Relaxed structures: P4/mmm Sr2Nb5O9(001) on F-43m GaAs(100)

2 cells of Sr2Nb5O9(001) on 2 of GaAs(100), with [1-10] along [001]; the film is strained by −3.5% and −3.5% in the plane and +2.2% along its normal. The learned potential PET-MAD placed the film on the substrate, for up to three pairs of terminations. DFT then relaxed up to 6 Å on each side of the interface, with the rest of the substrate held and the rest of the film rigid, and the same atoms of each slab alone.

The interface (16 As, 16 Ga, 10 Nb, 18 O and 4 Sr atoms), relaxed in r2SCAN+rVV10:
64
Lattice="3.9949 3.9949 0 -3.9949 3.9949 0 0 0 46.08" pbc="T T F"
Ga -3.994 3.994 6.536
As -0.006 2.286 6.631
As -0.003 5.702 6.631
Ga 1.994 1.995 8.139
Ga 1.993 5.991 8.138
As -2 3.992 9.586
As 1.999 3.991 9.585
Ga 0 0 10.994
Ga 0 3.995 10.994
As 0 1.998 12.406
As 0 5.992 12.406
Ga -1.998 1.998 13.818
Ga 1.998 1.998 13.818
As -1.998 3.995 15.231
As 1.997 3.995 15.231
Ga 0 0 16.643
Ga 0 3.995 16.643
As 0 1.998 18.056
As 0 5.992 18.056
Ga -1.998 1.998 19.468
Ga 1.998 1.998 19.468
As -1.998 3.995 20.881
As 1.997 3.995 20.881
Ga 0.001 4.002 22.282
Ga 0 7.979 22.3
As -0.002 2.008 23.689
As 0.001 5.976 23.716
Ga -1.979 1.991 25.125
Ga 1.977 1.995 25.119
As -2.268 3.983 26.609
As 2.28 3.975 26.599
Ga 0.007 4.313 27.244
Sr -1.986 2.156 29.231
Sr 1.9 2.154 29.217
O 0.037 4.054 29.239
O -0.04 0.603 29.407
O -0.3 6.227 31.09
O -1.995 3.906 31.23
Nb -0.005 0.231 31.253
Nb 0 4.211 31.288
O 1.98 4.535 31.322
O 0.322 2.252 31.477
O -0.047 4.346 33.236
O 0.01 0.165 33.254
Sr -1.979 2.247 33.408
Sr 2.026 2.247 33.424
O 0.006 2.252 35.247
O -1.992 4.251 35.246
O 2.003 4.251 35.246
O 0.006 6.247 35.247
Nb 0.007 0.256 35.368
Nb 0.007 4.251 35.368
O -1.99 2.252 37.27
O 2.005 2.252 37.27
Nb 0.007 2.247 37.453
Nb -1.99 4.25 37.453
Nb 2.005 4.25 37.453
Nb 0.007 6.242 37.453
Nb 0.009 0.261 39.445
Nb 0.009 4.256 39.445
O 0.004 2.256 39.556
O -1.991 4.252 39.552
O 2.004 4.252 39.552
O 0.004 6.251 39.556

The strained slab of P4/mmm Sr2Nb5O9(001) alone (10 Nb, 18 O and 4 Sr atoms), relaxed in r2SCAN+rVV10:
32
Lattice="3.9949 3.9949 0 -3.9949 3.9949 0 0 0 24" pbc="T T F"
O 0.098 0.412 6.883
O -0.135 4.12 6.883
Sr 2.027 2.121 6.956
Sr -1.853 2.21 6.954
O 2.021 3.904 8.768
O 0.34 6.22 8.75
Nb 0.03 0.221 8.857
Nb 0.029 4.216 8.856
O -1.975 4.545 8.938
O -0.299 2.226 8.956
O -0.021 0.175 10.833
O 0.067 4.277 10.833
Sr -1.99 2.234 11.041
Sr 2.009 2.238 11.04
O 0.014 2.233 12.834
O -1.985 4.232 12.834
O 2.01 4.232 12.834
O 0.014 6.228 12.834
Nb 0.014 0.236 12.956
Nb 0.014 4.231 12.956
O -1.983 2.233 14.857
O 2.012 2.233 14.857
Nb 0.014 2.228 15.04
Nb -1.982 4.23 15.041
Nb 2.013 4.23 15.041
Nb 0.014 6.223 15.04
Nb 0.016 0.242 17.032
Nb 0.016 4.237 17.032
O 0.011 2.237 17.144
O -1.983 4.233 17.14
O 2.012 4.233 17.14
O 0.011 6.232 17.144

The interface (16 As, 16 Ga, 10 Nb, 18 O and 4 Sr atoms), relaxed in r2SCAN+rVV10:
64
Lattice="3.9949 3.9949 0 -3.9949 3.9949 0 0 0 48" pbc="T T F"
Ga -3.994 3.994 7.456
As -0.006 2.286 7.551
As -0.003 5.702 7.551
Ga 1.994 1.995 9.058
Ga 1.993 5.991 9.058
As -2 3.992 10.506
As 1.999 3.991 10.505
Ga 0 0 11.914
Ga 0 3.995 11.914
As 0 1.998 13.326
As 0 5.992 13.326
Ga -1.998 1.998 14.738
Ga 1.998 1.998 14.738
As -1.998 3.995 16.151
As 1.997 3.995 16.151
Ga 0 0 17.563
Ga 0 3.995 17.563
As 0 1.998 18.976
As 0 5.992 18.976
Ga -1.998 1.998 20.388
Ga 1.998 1.998 20.388
As -1.998 3.995 21.8
As 1.997 3.995 21.8
Ga 0 0 23.22
Ga 0 3.995 23.2
As 0 2.013 24.621
As 0 5.978 24.62
Ga -1.998 1.998 26.035
Ga -1.996 5.993 26.035
As -2.278 3.996 27.48
As 2.277 3.996 27.481
Ga 0 3.994 28.087
O 0.001 4 30.095
O 0.001 0.006 30.346
O -1.997 2.003 30.273
O 1.998 2.003 30.273
Nb -2.054 4.001 30.307
Nb 2.055 4.001 30.306
Nb -1.997 2.004 32.347
Nb 1.998 2.003 32.347
Nb 0 4.001 32.286
Nb 0.001 0.006 32.422
O 0.001 2.012 32.481
O 0.001 5.99 32.481
Nb -1.99 4 34.427
Nb 1.991 4 34.428
O 0.001 4.001 34.504
O 0.001 0.006 34.594
O -1.997 2.003 34.556
O 1.999 2.003 34.556
Sr 0.004 2.006 36.355
Sr 0.004 6.001 36.355
O -2 3.998 36.549
O 1.995 3.998 36.549
O 0.003 0.009 38.545
O -1.996 2.003 38.545
O 1.999 2.003 38.545
Nb -1.994 4.002 38.532
O 0.003 4.003 38.545
Nb 2.001 4.002 38.532
Sr 0.01 2.01 40.304
Sr 0.011 6.005 40.304
O -2.005 3.99 40.538
O 1.99 3.99 40.538

The strained slab of P4/mmm Sr2Nb5O9(001) alone (10 Nb, 18 O and 4 Sr atoms), relaxed in r2SCAN+rVV10:
32
Lattice="3.9949 3.9949 0 -3.9949 3.9949 0 0 0 24" pbc="T T F"
O 0.002 0.011 6.869
O -1.995 2.009 6.869
O 1.998 2.009 6.869
O 0.002 4.003 6.869
Nb -1.995 4.007 6.96
Nb 2 4.007 6.96
Nb 0.001 0.011 8.95
Nb -1.996 2.009 8.951
Nb 1.999 2.01 8.95
Nb 0.001 4.005 8.95
O 0.002 2.008 9.12
O 0.002 6.003 9.121
Nb -1.996 4.004 11.047
Nb 1.999 4.004 11.046
O 0.001 0.01 11.163
O -1.996 2.007 11.163
O 1.999 2.007 11.163
O 0.001 4.005 11.163
Sr 0.004 2.01 12.962
Sr 0.004 6.005 12.962
O -2 4.002 13.156
O 1.995 4.002 13.156
Nb -1.994 4.005 15.139
Nb 2.001 4.005 15.139
O 0.003 0.012 15.152
O -1.996 2.006 15.152
O 1.999 2.006 15.152
O 0.003 4.007 15.152
Sr 0.01 2.013 16.911
Sr 0.01 6.008 16.911
O -2.006 3.993 17.145
O 1.989 3.993 17.145

The interface (16 As, 16 Ga, 10 Nb, 18 O and 4 Sr atoms), relaxed in r2SCAN+rVV10:
64
Lattice="3.9949 3.9949 0 -3.9949 3.9949 0 0 0 50.4" pbc="T T F"
As 0.002 5.972 7.269
Ga -1.498 5.989 9.054
Ga 1.494 5.989 9.061
As -1.999 3.994 10.38
As 1.998 3.991 10.382
Ga 0 0.022 11.814
Ga -0.001 3.974 11.813
As 0 1.998 13.228
As 0 5.992 13.228
Ga -1.998 1.998 14.641
Ga 1.998 1.998 14.641
As -1.998 3.995 16.053
As 1.997 3.995 16.053
Ga 0 0 17.466
Ga 0 3.995 17.466
As 0 1.998 18.878
As 0 5.992 18.878
Ga -1.998 1.998 20.29
Ga 1.998 1.998 20.29
As -1.998 3.995 21.703
As 1.997 3.995 21.703
Ga 0 0 23.115
Ga 0 3.995 23.115
As 0.002 1.997 24.547
As 0.002 5.994 24.513
Ga -1.978 5.992 25.946
Ga 1.983 5.993 25.945
As -1.977 3.995 27.379
As 1.984 3.996 27.379
Ga 0.004 0.302 28.704
Ga 0.004 3.818 28.83
As 0.008 1.98 30.376
Sr 1.907 5.854 32.647
Sr -1.922 5.854 32.676
O 0.018 4.2 32.859
O 0.022 7.525 32.852
O -0.294 1.863 34.561
Nb 0.01 3.874 34.731
Nb 0.01 7.841 34.73
O 1.999 3.549 34.768
O -1.997 4.171 34.773
O 0.306 5.859 35.028
O -0.006 3.741 36.736
O -0.009 7.977 36.736
Sr -1.96 5.859 36.856
Sr 2.058 5.859 36.879
O 0.024 1.863 38.735
O -1.974 3.862 38.735
O 2.021 3.862 38.735
O 0.024 5.858 38.735
Nb 0.024 3.862 38.857
Nb 0.024 7.857 38.857
O -1.972 5.858 40.758
O 2.023 5.858 40.758
Nb 0.025 1.859 40.941
Nb -1.972 3.861 40.942
Nb 2.023 3.861 40.942
Nb 0.025 5.853 40.941
Nb 0.027 3.867 42.933
Nb 0.027 7.862 42.933
O 0.021 1.867 43.045
O -1.973 3.863 43.041
O 2.022 3.863 43.041
O 0.021 5.862 43.045
